Relaxed structures: Im-3m Na(110) on Pnma Cr3C(010)

13 cells of Na(110) on 7 of Cr3C(010), with [1-12] along [10-2]; the film is strained by +2.1% and −1.2% in the plane and +0.3% along its normal. The learned potential PET-MAD placed the film on the substrate, for up to three pairs of terminations. DFT then relaxed up to 6 Å on each side of the interface, with the rest of the substrate held and the rest of the film rigid, and the same atoms of each slab alone.

The interface (C56Cr168Na52), relaxed in r2SCAN+rVV10:
276
Lattice="-8.9398 5.187 0 -4.4699 -15.561 0 0 0 36" pbc="T T F"
Cr -6.059 -13.054 6.555
C -8.753 -12.274 6.58
C -4.283 -12.274 6.58
Cr -9.589 -10.461 6.552
Cr -5.119 -10.461 6.552
C -11.365 -9.681 6.58
C -6.895 -9.682 6.58
Cr -10.528 -7.867 6.555
Cr -6.059 -7.867 6.555
C -8.753 -7.087 6.58
C -4.283 -7.087 6.58
Cr -9.589 -5.274 6.552
Cr -5.119 -5.274 6.552
C -11.365 -4.494 6.58
C -6.895 -4.495 6.58
C -2.425 -4.495 6.58
Cr -10.528 -2.679 6.555
Cr -6.059 -2.679 6.555
Cr -1.589 -2.679 6.555
C -8.753 -1.9 6.58
C -4.283 -1.9 6.58
Cr -9.589 -0.087 6.552
Cr -5.119 -0.087 6.552
Cr -0.649 -0.087 6.552
C -6.895 0.692 6.58
C -2.425 0.693 6.58
Cr -6.059 2.507 6.555
C -8.753 3.287 6.58
Cr -7.392 -11.313 7.568
Cr -12.725 -8.719 7.57
Cr -8.255 -8.719 7.57
Cr -3.785 -8.719 7.57
Cr -11.862 -6.126 7.568
Cr -7.392 -6.126 7.568
Cr -2.922 -6.126 7.568
Cr -8.255 -3.532 7.57
Cr -3.785 -3.531 7.57
Cr -7.392 -0.939 7.568
Cr -2.922 -0.939 7.568
Cr -8.255 1.655 7.57
Cr -3.785 1.656 7.57
Cr -7.392 4.248 7.568
Cr -5.992 -14.652 8.448
Cr -10.462 -9.465 8.448
Cr -5.992 -9.465 8.448
Cr -10.462 -4.278 8.448
Cr -5.992 -4.278 8.448
Cr -1.522 -4.278 8.448
Cr -5.992 0.909 8.448
Cr -9.65 -12.056 8.45
Cr -5.18 -12.056 8.45
Cr -9.65 -6.869 8.45
Cr -5.18 -6.869 8.45
Cr -9.65 -1.682 8.45
Cr -5.18 -1.682 8.45
Cr -0.711 -1.682 8.45
Cr -7.412 -12.808 9.647
Cr -12.701 -10.216 9.648
Cr -8.232 -10.216 9.648
Cr -3.762 -10.216 9.648
Cr -11.882 -7.621 9.647
Cr -7.412 -7.621 9.647
Cr -2.942 -7.621 9.647
Cr -8.232 -5.029 9.648
Cr -3.762 -5.029 9.648
Cr -7.412 -2.434 9.647
Cr -2.942 -2.434 9.647
Cr -8.232 0.158 9.648
Cr -3.762 0.158 9.648
Cr -7.412 2.753 9.647
C -4.761 -13.635 9.684
C -10.881 -11.04 9.686
C -6.411 -11.04 9.686
C -9.23 -8.448 9.684
C -4.761 -8.448 9.684
C -10.88 -5.853 9.686
C -6.411 -5.853 9.686
C -1.941 -5.853 9.686
C -9.23 -3.261 9.684
C -4.761 -3.261 9.684
C -6.411 -0.666 9.686
C -1.941 -0.666 9.686
C -9.23 1.926 9.684
C -4.761 1.926 9.684
Cr -5.991 -14.657 10.954
Cr -9.654 -12.064 10.954
Cr -5.184 -12.064 10.954
Cr -10.46 -9.47 10.954
Cr -5.991 -9.47 10.954
Cr -9.654 -6.877 10.954
Cr -5.184 -6.877 10.954
Cr -10.46 -4.283 10.954
Cr -5.991 -4.283 10.954
Cr -1.521 -4.283 10.954
Cr -9.654 -1.69 10.954
Cr -5.184 -1.69 10.954
Cr -0.714 -1.69 10.954
Cr -5.991 0.904 10.954
Cr -7.419 -11.278 11.68
Cr -12.695 -8.684 11.68
Cr -8.226 -8.684 11.68
Cr -3.756 -8.684 11.68
Cr -11.889 -6.091 11.68
Cr -7.419 -6.091 11.68
Cr -2.949 -6.091 11.68
Cr -8.226 -3.497 11.68
Cr -3.756 -3.497 11.68
Cr -7.419 -0.904 11.68
Cr -2.949 -0.904 11.68
Cr -8.226 1.69 11.68
Cr -3.756 1.69 11.68
Cr -7.419 4.283 11.68
Cr -6.016 -13.097 12.956
C -8.622 -12.314 12.956
C -4.152 -12.314 12.956
Cr -9.629 -10.503 12.956
Cr -5.159 -10.503 12.956
C -11.493 -9.72 12.956
C -7.023 -9.72 12.956
Cr -10.486 -7.91 12.956
Cr -6.016 -7.91 12.956
C -8.622 -7.127 12.956
C -4.152 -7.127 12.956
Cr -9.629 -5.316 12.956
Cr -5.159 -5.316 12.956
C -11.493 -4.533 12.956
C -7.023 -4.533 12.956
C -2.553 -4.533 12.956
Cr -10.486 -2.723 12.956
Cr -6.016 -2.723 12.956
Cr -1.546 -2.723 12.956
C -8.622 -1.94 12.956
C -4.152 -1.94 12.956
Cr -9.629 -0.129 12.956
Cr -5.159 -0.129 12.956
Cr -0.689 -0.129 12.956
C -7.023 0.654 12.956
C -2.553 0.654 12.956
Cr -6.016 2.464 12.956
C -8.622 3.247 12.956
Cr -7.419 -11.275 14.218
Cr -12.691 -8.693 14.211
Cr -8.202 -8.691 14.228
Cr -3.751 -8.696 14.241
Cr -11.886 -6.1 14.232
Cr -7.408 -6.098 14.228
Cr -2.946 -6.087 14.226
Cr -8.234 -3.494 14.225
Cr -3.772 -3.496 14.211
Cr -7.422 -0.899 14.22
Cr -2.951 -0.905 14.206
Cr -8.237 1.692 14.205
Cr -3.765 1.693 14.201
Cr -7.425 4.288 14.201
Cr -5.157 -12.065 14.984
Cr -9.637 -12.039 14.993
Cr -10.453 -9.467 14.974
Cr -5.97 -9.491 15.004
Cr -9.618 -6.874 14.976
Cr -5.173 -6.884 14.994
Cr -10.466 -4.277 15.003
Cr -5.993 -4.273 14.987
Cr -1.532 -4.26 14.985
Cr -9.667 -1.679 14.995
Cr -5.209 -1.68 14.984
Cr -0.725 -1.683 14.996
Cr -5.998 0.913 14.985
Cr -1.536 0.891 14.962
C -4.8 -13.666 16.173
Cr -7.394 -12.835 16.214
C -6.352 -11.066 16.224
C -10.869 -11.011 16.182
Cr -12.727 -10.259 16.222
C -9.233 -8.459 16.159
C -4.815 -8.447 16.244
C -10.84 -5.874 16.18
C -6.367 -5.849 16.213
C -1.915 -5.827 16.236
C -9.286 -3.235 16.249
C -4.805 -3.227 16.232
Cr -2.97 -2.423 16.239
C -1.951 -0.658 16.19
C -6.381 -0.645 16.238
Cr -3.818 0.139 16.21
Cr -8.246 0.162 16.247
C -9.221 1.956 16.195
C -4.785 1.953 16.194
Cr -7.377 2.742 16.201
Cr -8.208 -10.246 16.287
Cr -3.742 -10.232 16.345
Cr -11.899 -7.658 16.264
Cr -7.388 -7.653 16.298
Cr -2.945 -7.619 16.301
Cr -8.215 -5.01 16.278
Cr -3.777 -5.019 16.256
Cr -7.424 -2.418 16.267
Cr -5.162 -12.191 17.538
Cr -9.716 -12.044 17.526
Cr -10.499 -9.413 17.491
Cr -9.604 -6.904 17.476
Cr -5.182 -6.881 17.531
Cr -10.435 -4.333 17.538
Cr -5.936 -4.291 17.514
Cr -1.47 -4.231 17.491
Cr -0.799 -1.732 17.527
Cr -5.896 0.907 17.523
Cr -1.572 0.885 17.472
Cr -5.987 -9.549 17.557
Cr -9.683 -1.677 17.551
Cr -5.272 -1.719 17.577
Cr -8.27 -8.791 18.065
Cr -3.622 -8.627 18.083
Cr -11.779 -6.256 18.075
Cr -7.535 -5.967 18.074
Cr -3.16 -5.89 18.088
Cr -8.018 -3.355 18.093
Cr -3.47 -3.288 18.127
Cr -3.223 -0.678 18.09
Cr -7.671 -0.642 18.102
Cr -7.985 2.039 18.12
Cr -3.727 1.963 18.146
Cr -7.181 -11.429 18.191
Cr -11.722 -11.204 18.167
Cr -12.942 -8.952 18.166
Na -6.382 -7.933 20.339
Na -5.206 -4.849 20.336
Na -9.958 0.81 20.343
Na -9.164 -10.987 20.386
Na -4.698 -10.695 20.363
Na -10.91 -8.293 20.37
Na -9.424 -5.312 20.369
Na -10.96 -2.412 20.437
Na -5.929 1.457 20.434
Na -6.275 -13.629 20.483
Na -9.204 4.174 20.468
Na -7.287 -2.039 20.742
Na -3.861 -1.513 20.832
Na -3.151 -4.437 23.432
Na -4.19 -13.604 23.486
Na -10.869 -11.23 23.524
Na -6.686 -10.827 23.462
Na -8.934 -8.04 23.461
Na -4.748 -7.647 23.523
Na -11.428 -5.266 23.463
Na -7.263 -4.866 23.455
Na -7.997 1.108 23.486
Na -3.885 1.533 23.522
Na -9.636 -2.074 23.692
Na -1.512 -1.24 23.736
Na -5.598 -1.658 23.834
Na -6.266 -13.813 26.57
Na -8.673 -11.02 26.57
Na -4.547 -10.621 26.57
Na -11.08 -8.227 26.57
Na -6.954 -7.828 26.57
Na -2.828 -7.429 26.57
Na -9.361 -5.035 26.57
Na -5.234 -4.636 26.57
Na -7.641 -1.843 26.57
Na -3.515 -1.444 26.57
Na -10.048 0.95 26.57
Na -5.922 1.349 26.57
Na -8.329 4.142 26.57
Na -4.203 -13.61 29.533
Na -10.736 -11.216 29.533
Na -6.61 -10.817 29.533
Na -9.017 -8.024 29.533
Na -4.89 -7.625 29.533
Na -11.423 -5.231 29.533
Na -7.297 -4.832 29.533
Na -3.171 -4.433 29.533
Na -9.704 -2.039 29.533
Na -5.578 -1.64 29.533
Na -1.452 -1.241 29.533
Na -7.985 1.153 29.533
Na -3.859 1.552 29.533

The strained slab of Im-3m Na(110) alone (Na52), relaxed in r2SCAN+rVV10:
52
Lattice="-8.9398 5.187 0 -4.4699 -15.561 0 0 0 22.4" pbc="T T F"
Na -6.282 -13.739 6.804
Na -8.684 -10.939 6.832
Na -4.557 -10.583 6.816
Na -11.081 -8.189 6.818
Na -6.927 -7.831 6.823
Na -2.762 -7.442 6.828
Na -9.319 -5.048 6.792
Na -5.175 -4.655 6.779
Na -7.593 -1.817 6.848
Na -10.045 0.994 6.789
Na -5.964 1.447 6.789
Na -8.351 4.234 6.836
Na -3.521 -1.372 6.855
Na -4.205 -13.572 9.699
Na -10.749 -11.175 9.711
Na -6.618 -10.789 9.707
Na -9.007 -7.994 9.706
Na -4.877 -7.601 9.714
Na -11.413 -5.203 9.693
Na -7.277 -4.805 9.677
Na -3.167 -4.398 9.685
Na -9.694 -2.006 9.743
Na -7.992 1.19 9.688
Na -3.873 1.59 9.687
Na -5.572 -1.601 9.761
Na -1.449 -1.202 9.752
Na -6.262 -13.778 12.658
Na -8.668 -10.985 12.658
Na -4.542 -10.586 12.658
Na -11.075 -8.192 12.658
Na -6.949 -7.793 12.658
Na -2.823 -7.394 12.658
Na -9.356 -5 12.658
Na -5.23 -4.601 12.658
Na -7.637 -1.808 12.658
Na -3.511 -1.409 12.658
Na -10.044 0.985 12.658
Na -5.918 1.384 12.658
Na -8.325 4.177 12.658
Na -4.198 -13.575 15.621
Na -10.731 -11.181 15.621
Na -6.605 -10.782 15.621
Na -9.012 -7.989 15.621
Na -4.886 -7.59 15.621
Na -11.419 -5.196 15.621
Na -7.293 -4.797 15.621
Na -3.167 -4.398 15.621
Na -9.7 -2.004 15.621
Na -5.574 -1.605 15.621
Na -1.448 -1.206 15.621
Na -7.981 1.188 15.621
Na -3.854 1.587 15.621

The interface (C56Cr168Na52), relaxed in r2SCAN+rVV10:
276
Lattice="-8.9398 5.187 0 -4.4699 -15.561 0 0 0 35.84" pbc="T T F"
Cr -10.187 -9.676 6.547
Cr -5.717 -9.676 6.547
Cr -10.187 -4.489 6.547
Cr -5.717 -4.489 6.547
Cr -10.187 0.698 6.547
Cr -5.717 0.698 6.547
Cr -1.247 0.698 6.547
Cr -9.9 -12.262 6.556
Cr -5.431 -12.262 6.556
Cr -9.9 -7.075 6.556
Cr -5.431 -7.075 6.556
Cr -9.9 -1.888 6.556
Cr -5.431 -1.888 6.556
Cr -0.961 -1.889 6.556
Cr -7.484 -11.24 7.091
Cr -12.623 -8.664 7.093
Cr -8.153 -8.664 7.093
Cr -3.683 -8.664 7.093
Cr -11.954 -6.053 7.091
Cr -7.484 -6.053 7.091
Cr -3.014 -6.053 7.091
Cr -8.153 -3.477 7.093
Cr -3.683 -3.477 7.093
Cr -7.484 -0.866 7.091
Cr -3.014 -0.866 7.091
Cr -8.153 1.71 7.093
Cr -3.683 1.71 7.093
Cr -7.484 4.321 7.091
Cr -6.021 -13.146 8.348
Cr -10.491 -7.959 8.348
Cr -6.021 -7.959 8.348
Cr -10.491 -2.772 8.348
Cr -6.021 -2.772 8.348
Cr -1.551 -2.772 8.348
Cr -6.021 2.415 8.348
C -8.583 -12.345 8.389
C -4.113 -12.345 8.389
Cr -9.623 -10.555 8.353
Cr -5.154 -10.555 8.353
C -11.522 -9.751 8.399
C -7.052 -9.751 8.399
C -8.583 -7.158 8.389
C -4.113 -7.158 8.389
Cr -9.623 -5.368 8.353
Cr -5.154 -5.368 8.353
C -11.522 -4.564 8.399
C -7.052 -4.564 8.399
C -2.582 -4.564 8.399
C -8.583 -1.971 8.389
C -4.113 -1.971 8.389
Cr -9.623 -0.181 8.353
Cr -5.154 -0.181 8.353
Cr -0.684 -0.181 8.353
C -7.052 0.623 8.399
C -2.582 0.623 8.399
C -8.583 3.216 8.389
Cr -7.367 -11.325 9.628
Cr -12.748 -8.73 9.625
Cr -8.278 -8.73 9.625
Cr -3.808 -8.73 9.625
Cr -11.837 -6.138 9.628
Cr -7.367 -6.138 9.628
Cr -2.897 -6.138 9.628
Cr -8.278 -3.543 9.625
Cr -3.808 -3.543 9.625
Cr -7.367 -0.951 9.628
Cr -2.897 -0.951 9.628
Cr -8.278 1.644 9.625
Cr -3.808 1.644 9.625
Cr -7.367 4.236 9.628
Cr -6.031 -14.644 10.417
Cr -9.612 -12.052 10.419
Cr -5.142 -12.052 10.419
Cr -10.501 -9.457 10.417
Cr -6.031 -9.457 10.417
Cr -9.612 -6.864 10.419
Cr -5.142 -6.864 10.419
Cr -10.501 -4.27 10.417
Cr -6.031 -4.27 10.417
Cr -1.561 -4.27 10.417
Cr -9.612 -1.677 10.419
Cr -5.142 -1.677 10.419
Cr -0.672 -1.677 10.419
Cr -6.031 0.917 10.417
C -4.788 -13.621 11.653
Cr -7.394 -12.838 11.653
C -10.857 -11.028 11.653
C -6.387 -11.028 11.653
Cr -12.721 -10.245 11.653
Cr -8.251 -10.245 11.653
Cr -3.781 -10.245 11.653
C -9.258 -8.434 11.653
C -4.788 -8.434 11.653
Cr -11.864 -7.651 11.653
Cr -7.394 -7.651 11.653
Cr -2.924 -7.651 11.653
C -10.857 -5.841 11.653
C -6.387 -5.841 11.653
C -1.917 -5.841 11.653
Cr -8.251 -5.058 11.653
Cr -3.781 -5.058 11.653
C -9.258 -3.247 11.653
C -4.788 -3.247 11.653
Cr -7.394 -2.464 11.653
Cr -2.924 -2.464 11.653
C -6.387 -0.654 11.653
C -1.917 -0.654 11.653
Cr -8.251 0.129 11.653
Cr -3.781 0.129 11.653
C -9.258 1.94 11.653
C -4.788 1.94 11.653
Cr -7.394 2.723 11.653
Cr -5.991 -14.657 12.93
Cr -9.654 -12.064 12.93
Cr -5.184 -12.064 12.93
Cr -10.46 -9.47 12.93
Cr -5.991 -9.47 12.93
Cr -9.654 -6.877 12.93
Cr -5.184 -6.877 12.93
Cr -10.46 -4.283 12.93
Cr -5.991 -4.283 12.93
Cr -1.521 -4.283 12.93
Cr -9.654 -1.69 12.93
Cr -5.184 -1.69 12.93
Cr -0.714 -1.69 12.93
Cr -5.991 0.904 12.93
Cr -7.424 -11.277 13.642
Cr -12.688 -8.685 13.643
Cr -8.222 -8.685 13.643
Cr -3.75 -8.683 13.644
Cr -11.891 -6.092 13.641
Cr -7.428 -6.091 13.641
Cr -2.95 -6.096 13.64
Cr -8.225 -3.501 13.645
Cr -3.75 -3.499 13.639
Cr -7.422 -0.908 13.638
Cr -2.95 -0.906 13.639
Cr -8.219 1.687 13.639
Cr -3.748 1.689 13.64
Cr -7.421 4.283 13.64
C -8.639 -12.314 14.912
C -4.16 -12.315 14.919
C -11.471 -9.722 14.913
C -7.002 -9.72 14.916
C -8.648 -7.125 14.911
C -4.172 -7.128 14.912
C -11.479 -4.534 14.91
C -7.009 -4.535 14.911
C -2.527 -4.537 14.903
C -8.633 -1.948 14.917
C -4.173 -1.94 14.91
C -6.998 0.652 14.903
C -2.529 0.653 14.91
C -8.633 3.246 14.914
Cr -6.008 -13.095 14.964
Cr -9.633 -10.504 14.973
Cr -5.156 -10.503 14.967
Cr -10.485 -7.908 14.975
Cr -6.011 -7.908 14.968
Cr -9.64 -5.315 14.985
Cr -5.167 -5.317 14.973
Cr -10.473 -2.735 14.987
Cr -6.013 -2.727 14.972
Cr -1.534 -2.727 14.969
Cr -9.626 -0.137 14.973
Cr -5.158 -0.127 14.963
Cr -0.685 -0.129 14.965
Cr -6.009 2.466 14.969
Cr -7.43 -11.293 16.165
Cr -12.684 -8.704 16.167
Cr -8.226 -8.701 16.163
Cr -3.739 -8.696 16.176
Cr -11.893 -6.1 16.172
Cr -7.438 -6.105 16.161
Cr -2.955 -6.112 16.155
Cr -8.21 -3.52 16.18
Cr -3.732 -3.515 16.153
Cr -7.424 -0.918 16.16
Cr -2.951 -0.922 16.157
Cr -8.202 1.672 16.156
Cr -3.741 1.674 16.163
Cr -7.422 4.267 16.167
Cr -5.999 -14.645 17.047
Cr -5.175 -12.055 17.042
Cr -6.006 -9.459 17.036
Cr -5.178 -6.86 17.044
Cr -1.509 -4.274 17.048
Cr -5.155 -1.673 17.035
Cr -0.69 -1.68 17.047
Cr -5.986 0.927 17.05
Cr -9.636 -12.046 17.063
Cr -10.473 -9.452 17.068
Cr -9.653 -6.852 17.075
Cr -10.456 -4.261 17.124
Cr -5.983 -4.269 17.066
Cr -9.64 -1.69 17.077
C -4.659 -13.668 18.049
C -6.518 -5.885 18.03
C -2.051 -5.891 18.017
C -4.637 -3.271 18.034
C -6.49 -0.686 18.029
C -2.038 -0.695 18.041
C -9.101 1.892 18.032
Cr -7.325 -12.873 18.1
C -10.988 -11.067 18.06
C -6.515 -11.072 18.053
Cr -12.781 -10.278 18.102
Cr -8.297 -10.261 18.111
Cr -3.849 -10.271 18.08
C -9.129 -8.475 18.058
C -4.697 -8.473 18.07
Cr -11.82 -7.669 18.114
Cr -7.346 -7.677 18.077
Cr -2.931 -7.647 18.117
C -11 -5.881 18.088
Cr -8.262 -5.064 18.133
Cr -3.786 -5.036 18.093
C -9.097 -3.283 18.1
Cr -7.336 -2.451 18.103
Cr -2.855 -2.483 18.093
Cr -8.269 0.111 18.095
Cr -3.826 0.1 18.104
C -4.642 1.897 18.053
Cr -7.325 2.7 18.114
Na -4.827 -12.495 20.315
Na -6.318 -9.693 20.263
Na -9.376 -7.16 20.258
Na -5.427 -6.468 20.251
Na -9.148 -12.558 20.369
Na -11.009 -9.956 20.39
Na -11.248 -4.444 20.443
Na -10.49 -0.519 20.39
Na -6.3 0.156 20.362
Na -1.971 0.303 20.372
Na -9.23 2.711 20.385
Na -4.55 -2.8 20.497
Na -8.124 -3.385 20.802
Na -6.854 -12.43 23.345
Na -11.61 -6.903 23.312
Na -7.567 -6.367 23.307
Na -4.172 0.034 23.341
Na -4.441 -15.2 23.375
Na -9.085 -9.65 23.356
Na -5.02 -9.236 23.449
Na -3.518 -5.978 23.355
Na -8.315 -0.388 23.357
Na -6.651 2.799 23.365
Na -1.891 -2.787 23.453
Na -5.917 -3.164 23.646
Na -10.05 -3.576 23.666
Na -8.962 -12.553 26.429
Na -4.836 -12.154 26.429
Na -11.369 -9.76 26.429
Na -7.242 -9.361 26.429
Na -3.116 -8.962 26.429
Na -9.649 -6.568 26.429
Na -5.523 -6.169 26.429
Na -7.93 -3.376 26.429
Na -3.804 -2.977 26.429
Na -10.337 -0.583 26.429
Na -6.211 -0.184 26.429
Na -2.085 0.215 26.429
Na -8.618 2.609 26.429
Na -4.492 -15.143 29.392
Na -6.899 -12.35 29.392
Na -9.305 -9.557 29.392
Na -5.179 -9.158 29.392
Na -11.712 -6.764 29.392
Na -7.586 -6.364 29.392
Na -3.46 -5.965 29.392
Na -9.993 -3.572 29.392
Na -5.867 -3.172 29.392
Na -1.741 -2.773 29.392
Na -8.274 -0.38 29.392
Na -4.148 0.02 29.392
Na -6.555 2.812 29.392
